Relaxed structures: Pm-3m Na3OCl(110) on Fd-3m Ge(110)

3 cells of Na3OCl(110) on 4 of Ge(110), with [1-11] along [1-10]; the film is strained by +4.2% and +4.2% in the plane and −2.5% along its normal. The learned potential PET-MAD placed the film on the substrate, for up to three pairs of terminations. DFT then relaxed up to 6 Å on each side of the interface, with the rest of the substrate held and the rest of the film rigid, and the same atoms of each slab alone.

The interface (18 Cl, 88 Ge, 8 H, 54 Na and 18 O atoms), relaxed in r2SCAN+rVV10:
186
Lattice="8.0016 0 0 0 11.316 0 0 0 53.76" pbc="T T F"
H 0.011 1.942 6.633
H 4.012 1.942 6.633
H 2.002 5.136 6.63
H 6.002 5.136 6.63
H 0.011 7.6 6.633
H 4.012 7.6 6.633
H 2.002 10.794 6.63
H 6.002 10.794 6.63
Ge 0.004 2.852 7.875
Ge 4.005 2.852 7.875
Ge 2.004 4.229 7.875
Ge 6.005 4.229 7.875
Ge 0.004 8.509 7.875
Ge 4.005 8.509 7.875
Ge 2.004 9.887 7.875
Ge 6.005 9.887 7.875
Ge 2.004 0.001 9.847
Ge 6.005 0.001 9.847
Ge 0.004 1.418 9.847
Ge 4.005 1.418 9.847
Ge 2.004 5.659 9.847
Ge 6.005 5.659 9.847
Ge 0.004 7.076 9.847
Ge 4.005 7.076 9.847
Ge 0.002 2.829 11.849
Ge 4.003 2.829 11.849
Ge 2.003 4.246 11.849
Ge 6.004 4.246 11.849
Ge 0.002 8.487 11.849
Ge 4.003 8.487 11.849
Ge 2.003 9.904 11.849
Ge 6.004 9.904 11.849
Ge 2 0 13.85
Ge 6.001 0 13.85
Ge 0 1.414 13.85
Ge 4.001 1.414 13.85
Ge 2 5.658 13.85
Ge 6.001 5.658 13.85
Ge 0 7.073 13.85
Ge 4.001 7.073 13.85
Ge 0 2.829 15.85
Ge 4.001 2.829 15.85
Ge 2 4.244 15.85
Ge 6.001 4.244 15.85
Ge 0 8.487 15.85
Ge 4.001 8.487 15.85
Ge 2 9.902 15.85
Ge 6.001 9.902 15.85
Ge 2 0 17.851
Ge 6.001 0 17.851
Ge 0 1.414 17.851
Ge 4.001 1.414 17.851
Ge 2 5.658 17.851
Ge 6.001 5.658 17.851
Ge 0 7.073 17.851
Ge 4.001 7.073 17.851
Ge 0 2.829 19.851
Ge 4.001 2.829 19.851
Ge 2 4.244 19.851
Ge 6.001 4.244 19.851
Ge 0 8.487 19.851
Ge 4.001 8.487 19.851
Ge 2 9.902 19.851
Ge 6.001 9.902 19.851
Ge 2 0 21.851
Ge 6.001 0 21.851
Ge 0 1.414 21.851
Ge 4.001 1.414 21.851
Ge 2 5.658 21.851
Ge 6.001 5.658 21.851
Ge 0 7.073 21.851
Ge 4.001 7.073 21.851
Ge 0.006 8.488 23.804
Ge 4.021 8.504 23.83
Ge 2.01 9.89 23.815
Ge 6.032 9.895 23.816
Ge 7.982 2.831 23.893
Ge 1.978 4.257 23.885
Ge 5.995 4.274 23.885
Ge 4.027 2.786 23.959
Ge 1.929 5.794 25.826
Ge 2.015 11.24 25.83
Ge 0.094 1.435 25.928
Ge 5.94 5.687 25.901
Ge 3.965 7.167 25.866
Ge 7.85 7.221 25.885
Ge 6.306 11.074 25.944
Ge 4.156 1.118 25.972
Ge 4.145 3.177 27.257
Ge 7.487 9.222 27.418
Ge 2.083 4.359 27.795
Ge 0.071 2.928 27.934
Ge 6.085 4.388 28.025
Ge 3.398 8.309 27.964
Ge 1.757 10.178 28.022
Ge 5.396 9.275 28.825
Na 2.409 1.42 29.117
Na 1.007 6.932 29.349
Na 4.063 5.79 29.545
O 0.289 2.208 29.603
Na 7.289 0.172 29.828
O 5.412 9.934 30.471
Na 1.428 4.215 30.693
O 2.426 6.259 31.013
Na 3.411 8.292 31.091
Cl 3.691 2.507 31.216
Cl 6.543 6.274 31.208
Cl 1.201 10.015 31.354
Na 6.22 3.527 32.17
Na 6.757 8.972 32.189
Na 4.058 11.226 32.221
Na 1.245 1.306 32.386
Na 3.753 5.316 32.509
Na 0.953 6.912 32.479
Cl 6.579 0.761 33.619
Cl 1.079 4.117 33.775
O 2.605 0.54 33.956
Na 3.849 2.457 34.009
O 5.159 4.341 33.964
Na 6.422 6.268 33.995
O 7.858 8.087 34.001
Cl 3.942 8.156 33.966
Na 1.336 9.893 34.011
Na 1.209 1.496 35.47
Na 6.543 3.382 35.47
Na 3.876 5.268 35.47
Na 1.209 7.154 35.47
Na 6.543 9.04 35.47
Na 3.876 10.926 35.47
Na 6.543 0.553 36.998
Cl 3.876 2.439 36.998
O 7.877 2.439 36.998
Na 1.209 4.325 36.998
O 2.543 6.211 36.998
Cl 6.543 6.211 36.998
Na 3.876 8.097 36.998
Cl 1.209 9.983 36.998
O 5.21 9.983 36.998
Na 1.209 1.496 38.525
Na 6.543 3.382 38.525
Na 3.876 5.268 38.525
Na 1.209 7.154 38.525
Na 6.543 9.04 38.525
Na 3.876 10.926 38.525
O 2.543 0.553 40.053
Cl 6.543 0.553 40.053
Na 3.876 2.439 40.053
Cl 1.209 4.325 40.053
O 5.21 4.325 40.053
Na 6.543 6.211 40.053
Cl 3.876 8.097 40.053
O 7.877 8.097 40.053
Na 1.209 9.983 40.053
Na 1.209 1.496 41.581
Na 6.543 3.382 41.581
Na 3.876 5.268 41.581
Na 1.209 7.154 41.581
Na 6.543 9.04 41.581
Na 3.876 10.926 41.581
Cl 3.872 2.44 43.05
Cl 6.539 6.212 43.05
Cl 1.204 9.984 43.05
Na 6.557 0.547 43.127
O 7.853 2.459 43.148
Na 1.223 4.319 43.127
O 2.519 6.231 43.148
Na 3.89 8.091 43.127
O 5.186 10.003 43.148
Na 6.266 3.572 44.318
Na 0.931 7.344 44.318
Na 3.599 11.116 44.318
Na 0.991 1.662 44.94
Na 3.658 5.434 44.94
Na 6.325 9.206 44.94
O 2.575 0.537 46.116
O 5.242 4.309 46.116
O 7.909 8.081 46.116
Cl 6.497 0.597 46.195
Na 3.687 2.582 46.173
Cl 1.162 4.369 46.195
Na 6.355 6.354 46.173
Cl 3.829 8.141 46.195
Na 1.02 10.126 46.173
Na 6.786 3.223 47.147
Na 1.451 6.995 47.147
Na 4.119 10.767 47.147

The strained slab of Pm-3m Na3OCl(110) alone (18 Cl, 54 Na and 18 O atoms), relaxed in r2SCAN+rVV10:
90
Lattice="8.0016 0 0 0 11.316 0 0 0 30.72" pbc="T T F"
Na 1.484 1.311 6.739
Na 4.151 5.083 6.739
Na 6.819 8.855 6.739
Na 6.385 0.672 7.708
Cl 3.862 2.456 7.693
Na 1.05 4.444 7.708
Cl 6.529 6.228 7.693
Na 3.717 8.216 7.708
Cl 1.195 10 7.693
O 7.941 2.397 7.769
O 2.607 6.169 7.769
O 5.274 9.941 7.769
Na 6.357 3.52 8.946
Na 1.023 7.292 8.946
Na 3.69 11.064 8.946
Na 0.964 1.661 9.567
Na 3.631 5.433 9.567
Na 6.299 9.205 9.567
O 2.551 0.548 10.739
O 5.218 4.32 10.739
O 7.885 8.092 10.739
Cl 6.57 0.531 10.84
Na 3.923 2.408 10.756
Cl 1.236 4.303 10.84
Na 6.59 6.18 10.756
Cl 3.903 8.075 10.84
Na 1.256 9.952 10.756
Na 1.241 1.47 12.304
Na 6.575 3.357 12.304
Na 3.908 5.242 12.304
Na 1.241 7.128 12.304
Na 6.575 9.014 12.304
Na 3.908 10.9 12.304
Na 6.575 0.527 13.831
Cl 3.908 2.413 13.831
O 7.909 2.413 13.831
Na 1.241 4.3 13.831
O 2.574 6.186 13.831
Cl 6.575 6.186 13.831
Na 3.908 8.072 13.831
Cl 1.241 9.957 13.831
O 5.242 9.957 13.831
Na 1.241 1.47 15.359
Na 6.575 3.357 15.359
Na 3.908 5.242 15.359
Na 1.241 7.128 15.359
Na 6.575 9.014 15.359
Na 3.908 10.9 15.359
O 2.574 0.527 16.887
Cl 6.575 0.527 16.887
Na 3.908 2.413 16.887
Cl 1.241 4.3 16.887
O 5.242 4.3 16.887
Na 6.575 6.186 16.887
Cl 3.908 8.072 16.887
O 7.909 8.072 16.887
Na 1.241 9.957 16.887
Na 1.241 1.47 18.414
Na 6.575 3.357 18.414
Na 3.908 5.242 18.414
Na 1.241 7.128 18.414
Na 6.575 9.014 18.414
Na 3.908 10.9 18.414
Cl 3.903 2.415 19.884
Cl 6.57 6.187 19.884
Cl 1.236 9.959 19.884
Na 6.589 0.522 19.96
O 7.885 2.434 19.981
Na 1.254 4.294 19.96
O 2.55 6.206 19.981
Na 3.922 8.066 19.96
O 5.218 9.978 19.981
Na 6.298 3.546 21.151
Na 0.963 7.318 21.151
Na 3.63 11.09 21.151
Na 1.022 1.636 21.773
Na 3.689 5.408 21.773
Na 6.357 9.18 21.773
O 2.607 0.511 22.949
O 5.274 4.284 22.949
O 7.941 8.056 22.949
Cl 6.528 0.572 23.029
Na 3.719 2.557 23.007
Cl 1.194 4.344 23.029
Na 6.386 6.329 23.007
Cl 3.861 8.116 23.029
Na 1.052 10.101 23.007
Na 6.817 3.198 23.981
Na 1.483 6.97 23.981
Na 4.15 10.742 23.981
